Relaxed crystal structures

MgZn7O8 (F-43m), relaxed in r2SCAN:
{"group": "F-43m", "cell": {"a": 9.106}, "sites": [["Mg", "4a", 0, 0, 0], ["Zn", "4b", 0.5, 0.5, 0.5], ["Zn", "24g", 0.001, 0.25, 0.25], ["O", "16e", 0.1243, 0.1243, 0.1243], ["O", "16e", 0.6251, 0.6251, 0.6251]]}

MgZn3O4 (Pmc21), relaxed in r2SCAN:
{"group": "Pmc2_1", "cell": {"a": 3.25, "b": 11.216, "c": 5.183}, "sites": [["Mg", "2a", 0, 0.0851, 0.5], ["Zn", "2b", 0.5, 0.1665, 0.0005], ["Zn", "2b", 0.5, 0.3335, 0.4964], ["Zn", "2a", 0, 0.4164, -0.003], ["O", "2a", 0, 0.0819, 0.8814], ["O", "2b", 0.5, 0.1661, 0.3828], ["O", "2b", 0.5, 0.3332, 0.8792], ["O", "2a", 0, 0.4167, 0.379]]}

MgZn4InGaO8 (R3m), relaxed in r2SCAN:
{"group": "R3m", "cell": {"a": 3.284, "c": 56.676}, "sites": [["In", "3a", 0, 0, 0], ["Zn", "3a", 0, 0, 0.7204], ["Zn", "3a", 0, 0, 0.0993], ["Ga", "3a", 0, 0, 0.8116], ["Mg", "3a", 0, 0, 0.1886], ["Zn", "3a", 0, 0, 0.9011], ["Zn", "3a", 0, 0, 0.2796], ["O", "3a", 0, 0, 0.686], ["O", "3a", 0, 0, 0.0648], ["O", "3a", 0, 0, 0.7771], ["O", "3a", 0, 0, 0.1456], ["O", "3a", 0, 0, 0.8461], ["O", "3a", 0, 0, 0.2235], ["O", "3a", 0, 0, 0.9359], ["O", "3a", 0, 0, 0.3144]]}

MgZn4InAlO8 (R3m), relaxed in r2SCAN:
{"group": "R3m", "cell": {"a": 3.255, "c": 56.542}, "sites": [["In", "3a", 0, 0, 0], ["Zn", "3a", 0, 0, 0.7207], ["Zn", "3a", 0, 0, 0.1001], ["Al", "3a", 0, 0, 0.8114], ["Mg", "3a", 0, 0, 0.1873], ["Zn", "3a", 0, 0, 0.9002], ["Zn", "3a", 0, 0, 0.2793], ["O", "3a", 0, 0, 0.6863], ["O", "3a", 0, 0, 0.0655], ["O", "3a", 0, 0, 0.7784], ["O", "3a", 0, 0, 0.1452], ["O", "3a", 0, 0, 0.8443], ["O", "3a", 0, 0, 0.2222], ["O", "3a", 0, 0, 0.9351], ["O", "3a", 0, 0, 0.3141]]}

MgZn4InAlO8 (P2/m), relaxed in r2SCAN:
{"group": "P2/m", "cell": {"a": 5.662, "b": 3.247, "c": 18.883, "beta": 95.97}, "sites": [["In", "1a", 0, 0, 0], ["In", "1e", 0.5, 0.5, 0], ["Zn", "2m", 0.7214, 0, 0.1622], ["Zn", "2n", 0.224, 0.5, 0.1632], ["Zn", "2m", 0.1006, 0, 0.2993], ["Zn", "2n", 0.6048, 0.5, 0.3021], ["Al", "2m", 0.82, 0, 0.4396], ["Mg", "2n", 0.313, 0.5, 0.4342], ["O", "2m", 0.6869, 0, 0.0583], ["O", "2n", 0.1879, 0.5, 0.0586], ["O", "2m", 0.0641, 0, 0.1948], ["O", "2n", 0.5693, 0.5, 0.1973], ["O", "2m", 0.7854, 0, 0.3403], ["O", "2n", 0.2792, 0.5, 0.3295], ["O", "2m", 0.1386, 0, 0.4534], ["O", "2n", 0.6692, 0.5, 0.4483]]}

MgZn4InAlO8 (Pm), relaxed in r2SCAN:
{"group": "Pm", "cell": {"a": 5.663, "b": 3.248, "c": 18.859, "beta": 95.56}, "sites": [["In", "1a", 0, 0, 0], ["In", "1b", 0.5, 0.5, 0.0014], ["Zn", "1a", 0.72, 0, 0.1624], ["Zn", "1b", 0.2182, 0.5, 0.1643], ["Al", "1a", 0.0951, 0, 0.3022], ["Mg", "1b", 0.5982, 0.5, 0.2971], ["Al", "1a", 0.8159, 0, 0.4232], ["Mg", "1b", 0.3124, 0.5, 0.4286], ["Zn", "1a", 0.19, 0, 0.5633], ["Zn", "1b", 0.6927, 0.5, 0.5606], ["Zn", "1a", 0.903, 0, 0.7008], ["Zn", "1b", 0.4049, 0.5, 0.6991], ["Zn", "1a", 0.2819, 0, 0.8378], ["Zn", "1b", 0.7804, 0.5, 0.8381], ["O", "1a", 0.6885, 0, 0.0587], ["O", "1b", 0.1834, 0.5, 0.0601], ["O", "1a", 0.0634, 0, 0.2031], ["O", "1b", 0.5617, 0.5, 0.1926], ["O", "1a", 0.7859, 0, 0.3165], ["O", "1b", 0.2516, 0.5, 0.3114], ["O", "1a", 0.1254, 0, 0.4099], ["O", "1b", 0.6593, 0.5, 0.4149], ["O", "1a", 0.8476, 0, 0.5228], ["O", "1b", 0.3489, 0.5, 0.5336], ["O", "1a", 0.2236, 0, 0.668], ["O", "1b", 0.7276, 0.5, 0.6656], ["O", "1a", 0.9381, 0, 0.8054], ["O", "1b", 0.4384, 0.5, 0.8045], ["O", "1a", 0.3148, 0, 0.9427], ["O", "1b", 0.8135, 0.5, 0.9423]]}

MgZn2NF3 (P4/mmm), relaxed in r2SCAN:
{"group": "P4/mmm", "cell": {"a": 4.13, "c": 4.469}, "sites": [["Mg", "1b", 0, 0, 0.5], ["Zn", "2f", 0, 0.5, 0], ["N", "1a", 0, 0, 0], ["F", "1c", 0.5, 0.5, 0], ["F", "2e", 0, 0.5, 0.5]]}

MgZn4InAlO8 (P21/c), relaxed in r2SCAN:
{"group": "P2_1/a", "cell": {"a": 5.629, "b": 6.532, "c": 18.873, "beta": 95.58}, "sites": [["In", "4e", 0.2502, 0.625, -0.001], ["Zn", "4e", 0.9704, 0.6261, 0.1617], ["Zn", "4e", 0.9699, 0.1235, 0.1636], ["Zn", "4e", 0.3471, 0.6271, 0.3015], ["Zn", "4e", 0.3511, 0.1244, 0.2997], ["Al", "4e", 0.0584, 0.6261, 0.4395], ["Mg", "4e", 0.0613, 0.122, 0.4341], ["O", "4e", 0.9363, 0.6264, 0.0579], ["O", "4e", 0.9345, 0.1235, 0.059], ["O", "4e", 0.3135, 0.6275, 0.197], ["O", "4e", 0.3167, 0.1231, 0.195], ["O", "4e", 0.0273, 0.625, 0.3401], ["O", "4e", 0.0251, 0.1235, 0.3294], ["O", "4e", 0.3849, 0.6416, 0.4495], ["O", "4e", 0.4117, 0.1129, 0.452]]}
